Relaxed surfaces of PtGa (P6/mmm)

Miller indices refer to the conventional cell with roughly a = 5.4 Å, c = 4.1 Å. A slab's termination, or an adsorbate's site, needn't be the most stable one. Unless it was free, the lattice is the bulk crystal's, which may come from another functional.

A (0001) slab (12 Ga and 12 Pt atoms), relaxed in r2SCAN with the first 12 atoms held:
24
Lattice="5.3981 0 0 -2.6991 4.6749 0 0 0 28.8742" pbc="T T F"
Ga 2.699 1.558 11.297
Ga 0 3.117 11.297
Ga 0 0 13.39
Pt 2.699 0 13.39
Pt -1.35 2.337 13.39
Pt 1.35 2.337 13.39
Ga 2.699 1.558 15.484
Ga 0 3.117 15.484
Ga 0 0 17.577
Pt 2.699 0 17.577
Pt -1.35 2.337 17.577
Pt 1.35 2.337 17.577
Ga 2.699 1.558 7.048
Ga 0 3.117 7.048
Ga 0 0 9.138
Pt 2.699 0 9.215
Pt -1.35 2.337 9.215
Pt 1.35 2.337 9.215
Ga 2.699 1.558 19.685
Ga 0 3.117 19.685
Pt 2.699 0 21.624
Pt -1.35 2.337 21.624
Pt 1.35 2.337 21.624
Ga 0 0 21.838

A (0001) slab (24 Ga and 24 Pt atoms), relaxed in r2SCAN with the first 20 atoms held:
48
Lattice="5.3981 0 0 0 9.3498 0 0 0 30.9677" pbc="T T F"
Ga 0 0 13.39
Pt 2.699 0 13.39
Pt 1.35 2.337 13.39
Pt 4.049 2.337 13.39
Pt 0 4.675 13.39
Ga 2.699 4.675 13.39
Pt 1.35 7.012 13.39
Pt 4.049 7.012 13.39
Ga 2.699 1.558 15.484
Ga 0 3.117 15.484
Ga 0 6.233 15.484
Ga 2.699 7.792 15.484
Ga 0 0 17.577
Pt 2.699 0 17.577
Pt 1.35 2.337 17.577
Pt 4.049 2.337 17.577
Pt 0 4.675 17.577
Ga 2.699 4.675 17.577
Pt 1.35 7.012 17.577
Pt 4.049 7.012 17.577
Ga 2.699 1.586 7.174
Ga 0 3.089 7.174
Ga 2.699 4.773 9.122
Ga 0 9.252 9.122
Pt 0 4.687 9.233
Pt 2.699 9.337 9.233
Pt 1.35 2.337 9.27
Pt 4.049 2.337 9.27
Pt 1.35 7.012 9.344
Pt 4.049 7.012 9.344
Ga 2.699 1.547 11.303
Ga 0 3.127 11.303
Ga 0 6.195 11.303
Ga 2.699 7.83 11.303
Ga 2.699 1.52 19.664
Ga 0 3.155 19.664
Ga 0 6.222 19.664
Ga 2.699 7.802 19.664
Pt 1.35 2.337 21.623
Pt 4.049 2.337 21.623
Pt 2.699 0.012 21.735
Pt 0 4.662 21.735
Pt 1.35 7.012 21.697
Pt 4.049 7.012 21.697
Ga 0 0.098 21.846
Ga 2.699 4.577 21.846
Ga 0 6.261 23.794
Ga 2.699 7.764 23.794

A (10-11) slab (30 Ga and 30 Pt atoms), relaxed in r2SCAN with the first 24 atoms held:
60
Lattice="6.8315 0 0 2.5661 9.9179 0 0 0 29.8145" pbc="T T F"
Pt 4.699 0.552 12.308
Pt 3.632 3.031 12.308
Pt 2.566 5.511 12.308
Pt 8.331 7.99 12.308
Ga 5.982 2.573 13.348
Ga 3.849 7.532 13.348
Ga 2.566 1.104 13.868
Pt 1.5 3.583 13.868
Ga 7.265 6.063 13.868
Pt 6.199 8.542 13.868
Ga 3.849 4.594 14.387
Ga 8.548 9.552 14.387
Pt 0.433 1.655 15.427
Pt 6.199 4.135 15.427
Pt 5.132 6.614 15.427
Pt 4.066 9.094 15.427
Ga 1.716 3.676 16.467
Ga 6.415 8.635 16.467
Ga 5.132 2.207 16.987
Pt 4.066 4.687 16.987
Ga 2.999 7.166 16.987
Pt 8.765 9.646 16.987
Ga 1.716 0.738 17.506
Ga 6.415 5.697 17.506
Ga 1.309 0.546 6.988
Ga 2.246 4.011 7.707
Pt 3.34 1.858 7.845
Ga 6.993 8.472 7.772
Pt 8.233 6.369 7.87
Ga 5.658 2.428 8.05
Ga 3.554 7.365 8.083
Pt 5.019 9.26 8.974
Pt 7.018 4.286 9.13
Pt 0.99 1.657 9.289
Pt 5.784 6.647 9.29
Ga 3.391 1.404 10.281
Ga 8.119 6.36 10.328
Ga 4.651 4.88 10.685
Pt 3.656 7.555 10.739
Pt 5.74 2.544 10.751
Ga 9.348 9.862 10.756
Ga 1.288 3.394 11.28
Ga 5.989 8.439 11.261
Pt 3.161 2.59 18.427
Pt 7.871 7.555 18.444
Pt 1.818 4.935 18.657
Pt 6.5 9.909 18.69
Ga 4.225 4.718 19.503
Ga 8.902 9.704 19.532
Pt 6.575 5.841 20.138
Pt 1.903 0.984 20.215
Ga 5.56 8.145 20.181
Ga 7.653 3.29 20.253
Ga 4.149 1.771 20.77
Ga 1.991 6.685 20.759
Pt 3.392 8.686 21.346
Pt 5.455 3.778 21.388
Pt 4.296 6.247 21.406
Pt 6.437 1.36 21.469
Ga 1.557 0.616 22.87

A (11-21) slab (30 Ga and 30 Pt atoms), relaxed in r2SCAN with the first 16 atoms held:
60
Lattice="9.3498 0 0 0 9.963 0 0 0 25.5627" pbc="T T F"
Ga 0 2.925 11.647
Pt 4.675 2.925 11.647
Pt 0 7.906 11.647
Ga 4.675 7.906 11.647
Ga 3.117 1.165 12.781
Ga 6.233 1.165 12.781
Pt 2.337 3.656 12.781
Pt 7.012 3.656 12.781
Ga 1.558 6.147 12.781
Ga 7.792 6.147 12.781
Pt 2.337 8.637 12.781
Pt 7.012 8.637 12.781
Pt 0 4.387 13.916
Ga 4.675 4.387 13.916
Ga 0 9.369 13.916
Pt 4.675 9.369 13.916
Ga 0 0.07 7.248
Pt 4.675 9.733 7.622
Pt 2.171 0.472 8.199
Pt 7.179 0.472 8.199
Ga 1.643 3.152 8.215
Ga 7.707 3.152 8.215
Ga 3.017 8.031 8.178
Ga 6.333 8.031 8.178
Pt 2.067 5.511 8.449
Pt 7.283 5.511 8.449
Pt 4.675 6.342 9.266
Ga 4.675 1.391 9.419
Pt 0 1.611 9.433
Ga 0 6.392 9.484
Pt 2.469 2.087 10.452
Pt 6.88 2.087 10.452
Ga 3.148 4.672 10.533
Ga 6.202 4.672 10.533
Pt 2.429 7.218 10.508
Pt 6.921 7.218 10.508
Ga 1.507 9.671 10.547
Ga 7.843 9.671 10.547
Ga 1.527 2.64 15.03
Ga 7.823 2.64 15.03
Ga 3.168 7.604 15.015
Ga 6.182 7.604 15.015
Pt 2.246 0.094 15.054
Pt 7.104 0.094 15.054
Pt 2.205 5.225 15.11
Pt 7.144 5.225 15.11
Ga 4.675 0.92 16.079
Pt 4.675 5.701 16.13
Ga 0 5.921 16.144
Pt 0 0.97 16.296
Pt 2.608 1.801 17.114
Pt 6.742 1.801 17.114
Ga 3.032 4.16 17.348
Ga 6.318 4.16 17.348
Pt 2.504 6.84 17.364
Pt 6.846 6.84 17.364
Ga 1.658 9.244 17.385
Ga 7.691 9.244 17.385
Pt 0 7.542 17.941
Ga 4.675 7.242 18.315

A (20-21) slab (15 Ga and 15 Pt atoms), relaxed in r2SCAN with the first 8 atoms held:
30
Lattice="5.3981 0 0 2.6991 9.5904 0 0 0 23.0641" pbc="T T F"
Ga 5.398 7.003 9.831
Ga 2.699 6.243 11.192
Pt 2.699 3.656 11.532
Ga 5.398 3.656 11.532
Pt 4.049 8.451 11.532
Pt 6.748 8.451 11.532
Ga 2.699 1.068 11.872
Ga 5.398 0.309 13.233
Ga 5.485 8.677 7.044
Pt 1.417 1.234 7.522
Ga 2.841 6.085 7.531
Pt 5.365 6.286 7.486
Pt 4.226 1.177 7.654
Ga 5.511 3.358 7.75
Ga 2.774 2.622 9.126
Pt 1.536 4.888 9.298
Pt 2.68 0.004 9.496
Pt 4.24 4.709 9.533
Ga 2.752 9.565 9.494
Pt 1.158 2.603 13.531
Pt 2.718 7.308 13.568
Ga 5.346 7.337 13.57
Pt 3.862 2.424 13.766
Ga 2.624 4.69 13.938
Ga 5.285 3.953 15.314
Pt 6.57 6.135 15.41
Ga 2.557 1.226 15.533
Pt 3.981 6.078 15.542
Pt 5.431 1.025 15.578
Ga 2.612 8.225 16.02
